Relaxed point defects in Ga2S2Te (Cc)

Each is one defect in a periodic cell, named by the atoms that it adds and removes. Nearby atoms may have rearranged, and its site needn't be the most stable one. Unless it was free, the lattice is the bulk crystal's, which may come from another functional.

Ga in place of one S atom (Ga21S19Te10, charge -2, atomic moments summing to 0.6 μB), relaxed in r2SCAN:
50
Lattice="8.0551 0 6.2583 9.565 3.4893 -5.9708 -5.8734 10.4679 -0.0958" pbc="T T T"
Te 5.52 13.279 -4.92
Ga 9.642 6.44 -3.062
Ga 3.835 9.892 -3.139
Ga 7.745 2.985 -2.962
Ga 7.716 9.988 -2.929
S 1.964 11.162 -2.459
S 5.862 4.16 -2.365
S 7.777 7.716 -2.274
S 11.602 7.411 -2.23
S 5.73 10.996 -2.236
S 13.713 3.971 -2.098
Te 9.63 4.237 -1.816
Te 3.646 7.731 -1.833
Te 9.705 11.061 -1.8
Te -1.868 11.444 -1.61
Ga 1.83 3.935 -0.191
Ga -3.894 7.576 -0.198
Ga 1.995 11.07 -0.108
Ga -0.08 0.577 -0.003
Ga 5.773 3.953 0.031
Ga 0.007 7.486 0.002
Ga 11.736 7.482 0.055
Ga 7.787 7.642 0.072
Ga 5.794 10.99 0.099
Ga 13.737 3.984 0.194
Ga 3.751 2.734 0.504
S -0.198 2.845 0.591
S 6.027 6.302 0.737
S -1.997 6.519 0.717
S 0.168 9.764 0.692
S 11.896 9.768 0.794
S 3.849 9.983 0.754
S 11.86 2.78 0.913
S 9.727 6.603 0.859
S 9.781 13.37 0.885
Te 7.849 2.841 1.117
Te 1.865 6.183 1.052
Te 7.699 9.863 1.317
Te 13.5 6.23 1.377
Ga 3.996 2.66 2.901
Ga 0.215 9.841 3.041
Ga 5.954 6.29 3.05
Ga 11.952 3.07 3.237
Ga 9.865 6.498 3.18
Ga 4.225 10.073 3.193
S 9.949 4.225 3.708
S 4.193 7.67 3.775
S 2.058 11.007 3.85
S 7.847 7.411 3.931
Te 5.727 4.081 4.258

Ga in place of one Te atom (Ga21S20Te9, charge +1), loosely relaxed in r2SCAN:
50
Lattice="8.0551 0 6.2583 9.565 3.4893 -5.9708 -5.8734 10.4679 -0.0958" pbc="T T T"
Te 5.446 13.31 -4.832
Ga 7.671 2.688 -3.071
Ga 3.815 9.765 -3.077
Ga 7.709 9.938 -2.978
Ga 9.788 6.317 -2.801
S 1.854 10.905 -2.442
S 5.717 3.911 -2.304
S 7.88 7.633 -2.289
S 13.654 4.178 -2.244
S 5.692 10.909 -2.247
S 11.684 7.472 -2.088
Te -2.184 11.217 -1.972
Ga 9.095 4.125 -1.827
Te 3.727 7.574 -1.832
Te 9.537 11.197 -1.767
Ga -3.945 7.583 -0.092
Ga 2.015 11.039 -0.13
Ga -0.067 0.568 -0.036
Ga 1.981 4.071 -0.036
Ga 5.835 4.117 0.017
Ga 0.005 7.541 -0.005
Ga 7.845 7.603 0.028
Ga 13.706 4.09 0.08
Ga 5.856 10.988 0.077
Ga 11.779 7.473 0.233
Te 8.166 3.121 0.644
S 0.123 9.898 0.641
S 11.817 2.836 0.745
S 5.958 6.372 0.737
S -2.002 6.526 0.673
S 0.168 2.779 0.783
S 3.97 3.025 0.808
S 3.872 9.985 0.8
S 15.592 2.964 0.873
S 9.747 6.481 0.878
S 11.834 9.764 0.856
Te 1.816 6.262 1.236
Te 13.689 6.272 1.339
Te 7.72 9.782 1.277
Ga 0.117 9.913 2.973
Ga 11.807 2.941 3.11
Ga 4.088 2.976 3.147
Ga 5.992 6.424 3.096
Ga 3.997 9.983 3.137
Ga 9.868 6.441 3.23
S 4.119 7.679 3.827
S 2.011 11.052 3.777
S 9.943 4.154 3.871
S 7.913 7.514 3.929
Te 6.135 4.088 4.076

Ga in place of one Te atom (Ga21S20Te9, charge -1), loosely relaxed in r2SCAN:
50
Lattice="8.0551 0 6.2583 9.565 3.4893 -5.9708 -5.8734 10.4679 -0.0958" pbc="T T T"
Te 5.46 13.381 -4.933
Ga 3.736 9.817 -3.041
Ga 7.679 9.905 -2.905
Ga 7.918 3.12 -2.849
Ga 9.655 5.972 -2.805
S 1.862 10.967 -2.411
S 13.657 4.223 -2.265
S 7.807 7.652 -2.272
S 5.696 4.044 -2.236
S 5.669 10.931 -2.229
S 11.595 7.502 -2.117
Ga 10.236 3.524 -1.886
Te 3.737 7.586 -1.878
Te -2.233 11.245 -1.944
Te 9.513 11.231 -1.758
Ga -0.138 0.637 -0.087
Ga 1.934 4.062 -0.081
Ga -3.967 7.589 -0.072
Ga 1.978 11.033 -0.136
Ga -0.013 7.541 0.007
Ga 7.809 7.61 0.013
Ga 5.842 4.07 0.062
Ga 13.717 4.103 0.063
Ga 5.838 11.003 0.098
Ga 11.742 7.5 0.159
S 0.09 9.859 0.629
S 0.12 2.826 0.659
S -2.022 6.568 0.73
S 11.846 2.834 0.818
Te 8.037 2.992 0.789
S 3.912 3.061 0.83
S 5.962 6.35 0.77
S 3.864 9.965 0.795
S 15.58 3.085 0.926
S 9.72 6.494 0.859
S 11.818 9.793 0.867
Te 1.82 6.267 1.193
Te 13.616 6.287 1.323
Te 7.712 9.792 1.284
Ga 0.084 9.926 2.954
Ga 5.987 6.432 3.101
Ga 3.974 10.001 3.118
Ga 11.887 2.983 3.164
Ga 3.994 3.065 3.168
Ga 9.87 6.442 3.207
S 1.984 11.054 3.733
S 9.939 4.164 3.835
S 4.115 7.708 3.839
S 7.908 7.507 3.938
Te 6.025 4.155 4.183

Ga in place of one Te atom (Ga21S20Te9, charge -3), relaxed in r2SCAN:
50
Lattice="8.0551 0 6.2583 9.565 3.4893 -5.9708 -5.8734 10.4679 -0.0958" pbc="T T T"
Te 11.371 3.557 -4.289
Ga 3.693 9.693 -3.086
Ga 9.642 5.987 -2.972
Ga 7.695 9.98 -2.983
Ga 8.02 3.113 -2.843
S 1.895 10.975 -2.424
S 5.74 3.984 -2.254
S 7.82 7.735 -2.334
S 5.631 10.905 -2.282
S 13.839 4.233 -2.18
S 11.575 7.436 -2.115
Te 3.748 7.479 -1.885
Te -2.184 11.144 -1.919
Ga 10.166 3.833 -1.722
Te 9.56 11.197 -1.738
Ga 1.948 11.01 -0.161
Ga 1.882 4.061 -0.074
Ga 7.862 7.577 -0.074
Ga -4.368 8.029 -0.086
Ga -0.018 0.733 0.04
Ga 5.827 4.022 0.036
Ga -0.088 7.429 0.042
Ga 5.857 10.96 0.014
Ga 13.817 4.053 0.136
Ga 11.677 7.4 0.193
S -0.072 3.032 0.545
S 6.023 6.297 0.623
S -2.12 6.719 0.74
S 0.144 9.772 0.665
S 3.871 10.017 0.738
S 3.863 3.051 0.809
S 9.678 6.319 0.828
S 11.94 2.763 0.863
S 11.583 9.571 0.915
Te 7.857 2.843 1.028
S 15.693 3.051 0.963
Te 1.876 6.279 1.161
Te 13.656 6.279 1.307
Te 7.692 9.73 1.264
Ga 5.965 6.497 2.955
Ga 0.215 9.902 2.991
Ga 4.06 9.916 3.051
Ga 11.938 2.891 3.205
Ga 3.987 3.055 3.155
Ga 9.854 6.39 3.179
S 4.147 7.701 3.543
S 9.989 4.104 3.823
S 2.115 10.975 3.819
S 7.914 7.439 3.937
Te 5.97 4.266 4.161
